Relaxed point defects in Cd2F5NH4 (Pmmn)

Each is one defect in a periodic cell, named by the atoms that it adds and removes. Nearby atoms may have rearranged, and its site needn't be the most stable one. Unless it was free, the lattice is the bulk crystal's, which may come from another functional.

One F vacancy (Cd16F39H32N8, charge +1), loosely relaxed in r2SCAN+rVV10:
95
Lattice="-7.166 0 5.8225 7.166 0 5.8225 0 11.6473 0" pbc="T T T"
H -0.102 2.94 0.446
F 0.895 5.136 0.769
N -0.932 2.899 1.054
F -0.93 8.7 1.069
Cd -0.904 6.438 1.477
H -0.97 2.049 1.642
Cd -1.084 10.837 1.609
H -0.934 3.695 1.719
F 0.899 10.682 2.608
F -2.693 6.911 2.787
F 0.895 6.917 2.765
F -2.864 10.531 2.93
F -0.92 1.053 2.959
F 2.706 1.054 2.958
F -0.899 4.695 3.028
F 2.69 4.699 3.026
H 0.894 7.949 4.014
H -2.68 7.884 4.135
H 4.475 7.886 4.135
H 0.895 9.607 4.085
H -2.742 9.524 4.212
H 4.532 9.528 4.215
Cd 0.897 0.694 4.317
Cd -2.692 5.155 4.339
Cd 0.897 5.161 4.344
Cd 4.481 5.158 4.335
Cd -2.704 0.69 4.387
Cd 4.497 0.693 4.378
F 0.895 2.898 4.747
N 0.895 8.759 4.662
F -2.696 2.901 4.771
F 4.487 2.906 4.771
N -2.699 8.676 4.8
N 4.489 8.678 4.801
F -0.89 6.478 5.033
F 2.681 6.479 5.032
F -0.87 10.991 4.963
F 2.66 10.99 4.964
F -4.482 6.49 5.056
H 0.078 8.737 5.288
H 1.709 8.735 5.29
F -4.759 11.401 5.334
F 6.546 11.403 5.339
H -3.505 8.601 5.435
H 5.291 8.604 5.442
H -5.46 8.747 5.442
H -1.87 8.679 5.413
H 3.657 8.677 5.41
H -3.643 2.924 6.229
H -0.076 2.921 6.231
H 1.866 2.919 6.23
H 5.435 2.944 6.227
H -1.707 2.988 6.203
H 3.497 2.986 6.202
H -5.272 2.939 6.263
F -2.612 0.546 6.607
F 4.402 0.546 6.612
F 0.895 0.654 6.585
F -2.678 5.156 6.59
F 0.896 5.161 6.598
F 4.468 5.155 6.587
N -0.903 2.933 6.843
N 2.693 2.932 6.842
F -0.856 8.732 6.811
F 2.644 8.732 6.81
N -4.445 2.898 6.876
F -4.447 8.701 6.893
Cd -0.841 10.939 7.25
Cd 2.625 10.932 7.245
Cd -4.472 6.438 7.301
Cd -0.877 6.488 7.29
Cd 2.67 6.491 7.29
H -0.953 2.086 7.43
H 2.742 2.087 7.431
Cd -4.288 10.847 7.434
H -4.419 2.056 7.476
H -4.438 3.701 7.529
H -0.883 3.735 7.494
H 2.673 3.735 7.492
F -2.681 6.917 8.608
F 0.896 6.962 8.63
F 0.895 10.581 8.656
F -0.963 1.098 8.781
F 2.755 1.096 8.781
F -0.884 4.727 8.847
F 2.674 4.726 8.847
F -2.516 10.53 8.752
Cd 0.886 0.844 9.938
H 0.9 7.981 9.97
H 0.897 9.632 10.051
Cd 0.895 5.199 10.163
N 0.896 8.779 10.63
F 0.895 2.937 10.663
F -0.895 6.49 10.877
H 0.079 8.744 11.255

One F vacancy (Cd16F39H32N8, charge -1), loosely relaxed in r2SCAN+rVV10:
95
Lattice="-7.166 0 5.8225 7.166 0 5.8225 0 11.6473 0" pbc="T T T"
H -0.097 2.887 0.452
F 0.897 0.733 0.815
F 0.899 5.175 0.779
F -0.917 8.707 1.047
N -0.93 2.885 1.057
Cd -0.947 11.02 1.427
Cd -0.897 6.507 1.493
H -0.968 3.737 1.635
H -0.903 2.092 1.723
F 0.761 10.402 2.713
F -2.686 6.924 2.843
F 0.9 6.906 2.808
F -2.711 10.585 2.791
F -0.851 1.091 3.046
F -0.904 4.736 3.006
F 2.687 4.72 2.994
Cd 1.25 0.749 4.083
Cd 4.125 0.749 4.083
H -2.713 7.935 4.194
H 0.88 7.902 4.165
H 4.496 7.901 4.166
H 0.713 9.541 4.16
H 4.66 9.54 4.16
H -2.679 9.583 4.152
Cd -2.687 5.15 4.349
Cd 0.901 5.168 4.346
Cd 4.472 5.167 4.347
Cd -2.652 0.666 4.379
F -2.695 2.929 4.798
F 0.887 2.993 4.789
F 4.488 2.993 4.791
N 0.837 8.725 4.781
N 4.538 8.725 4.781
N -2.694 8.775 4.794
F 2.687 6.473 5.04
F -0.942 10.968 5.042
F -4.478 6.483 5.051
F -0.903 6.459 5.052
F 2.688 10.65 5.086
F -4.479 11.04 5.153
H 1.699 8.836 5.326
H 3.675 8.835 5.326
H -5.454 8.812 5.432
H -3.503 8.811 5.432
H -1.871 8.78 5.413
H 0.075 8.655 5.472
H 5.3 8.656 5.473
H -0.063 2.826 6.227
H 5.438 2.825 6.228
H 1.873 2.884 6.245
H 3.502 2.887 6.244
H -5.298 2.969 6.244
H -3.66 2.976 6.24
H -1.694 2.885 6.275
F 0.943 0.645 6.444
F 4.433 0.645 6.445
F -2.688 0.734 6.64
F -2.69 5.176 6.601
F 0.9 5.197 6.623
F 4.475 5.198 6.622
N -4.477 2.914 6.868
N -0.861 2.885 6.879
N 2.688 2.897 6.876
F -4.479 8.745 6.876
F -0.874 8.706 6.87
F 2.688 8.697 6.926
Cd -0.842 11.02 7.247
H -4.473 2.009 7.345
Cd -4.478 6.513 7.306
Cd -0.894 6.507 7.313
Cd 2.687 6.516 7.31
Cd 2.687 10.982 7.255
H -0.886 2.091 7.545
H 2.689 2.078 7.508
H -0.825 3.737 7.458
H 2.687 3.73 7.485
Cd -4.478 11.012 7.459
H -4.479 3.663 7.59
F -2.551 10.402 8.535
F -2.691 6.906 8.631
F 0.921 10.585 8.614
F 0.894 6.923 8.666
F -0.888 4.735 8.829
F 2.688 4.735 8.84
F -0.939 1.091 8.868
F 2.688 1.087 8.87
H 0.924 7.935 10.017
H 0.887 9.583 9.975
Cd 0.863 0.667 10.2
Cd 0.897 5.148 10.172
F 0.904 2.928 10.621
N 0.903 8.774 10.617
F -0.888 6.459 10.874
F -0.848 10.969 10.865
H 0.079 8.779 11.235

One F vacancy (Cd16F39H32N8, atomic moments summing to 0.5 μB), relaxed in r2SCAN+rVV10:
95
Lattice="-7.166 0 5.8225 7.166 0 5.8225 0 11.6473 0" pbc="T T T"
H -0.098 2.881 0.421
F 0.971 0.664 0.833
F 0.889 5.157 0.765
N -0.911 2.912 1.052
F -0.876 8.747 1.05
Cd -0.886 6.509 1.47
Cd -0.904 10.989 1.494
H -0.953 2.079 1.662
H -0.869 3.727 1.688
F -2.68 6.919 2.791
F 0.902 6.914 2.803
F -2.699 10.559 2.817
F 0.9 10.553 2.812
F -0.894 1.097 3.031
F -0.889 4.741 3.004
F 2.687 4.688 3.019
H -2.621 7.916 4.119
H 0.867 7.925 4.149
H 4.511 7.925 4.149
H -2.732 9.56 4.156
H 0.905 9.572 4.181
H 4.467 9.572 4.181
Cd 0.951 0.705 4.319
Cd 4.423 0.705 4.319
Cd -2.681 5.154 4.324
Cd 0.895 5.173 4.339
Cd 4.48 5.173 4.34
Cd -2.687 0.674 4.368
F -2.682 2.926 4.796
F 0.913 2.944 4.76
F 4.462 2.944 4.76
N -2.684 8.723 4.76
N 0.882 8.737 4.787
N 4.493 8.737 4.787
F -4.478 6.447 5.042
F -0.903 6.486 5.039
F 2.687 6.486 5.035
F 2.687 10.967 5.032
F -4.479 10.97 5.054
F -0.901 11.04 5.076
H -5.449 8.654 5.371
H -3.508 8.652 5.37
H 1.695 8.708 5.421
H 3.68 8.706 5.421
H -1.88 8.764 5.402
H 0.06 8.751 5.407
H 5.315 8.754 5.407
H -1.692 2.879 6.242
H 1.873 2.907 6.248
H 3.502 2.909 6.249
H -5.298 3.049 6.24
H -3.657 3.068 6.239
H -0.061 2.968 6.255
H 5.437 2.965 6.254
F 0.9 0.66 6.598
F 4.474 0.66 6.597
F -2.679 5.157 6.587
F 0.893 5.184 6.591
F 4.482 5.184 6.591
F -2.764 0.664 6.656
F -4.479 8.667 6.847
N -4.475 2.915 6.851
N -0.879 2.912 6.875
N 2.687 2.91 6.877
F -0.916 8.747 6.873
F 2.688 8.729 6.851
H -4.461 1.943 7.164
Cd -4.478 6.452 7.304
Cd -0.904 6.509 7.293
Cd 2.688 6.502 7.296
Cd -4.48 10.864 7.302
Cd -0.888 10.989 7.317
Cd 2.687 10.982 7.306
H -0.836 2.079 7.483
H 2.688 2.089 7.506
H -0.925 3.726 7.51
H 2.686 3.739 7.494
H -4.481 3.565 7.661
F -2.692 6.914 8.626
F 0.89 6.918 8.614
F -2.693 10.554 8.634
F 0.907 10.558 8.64
F -0.902 4.74 8.828
F 2.687 4.736 8.828
F -0.897 1.097 8.854
F 2.687 1.101 8.865
H 0.833 7.915 9.942
H 0.939 9.559 9.978
Cd 0.891 5.153 10.147
Cd 0.895 0.673 10.191
F 0.893 2.925 10.621
N 0.893 8.723 10.582
F -0.887 6.486 10.861
F -0.891 11.038 10.898
H 0.089 8.762 11.224
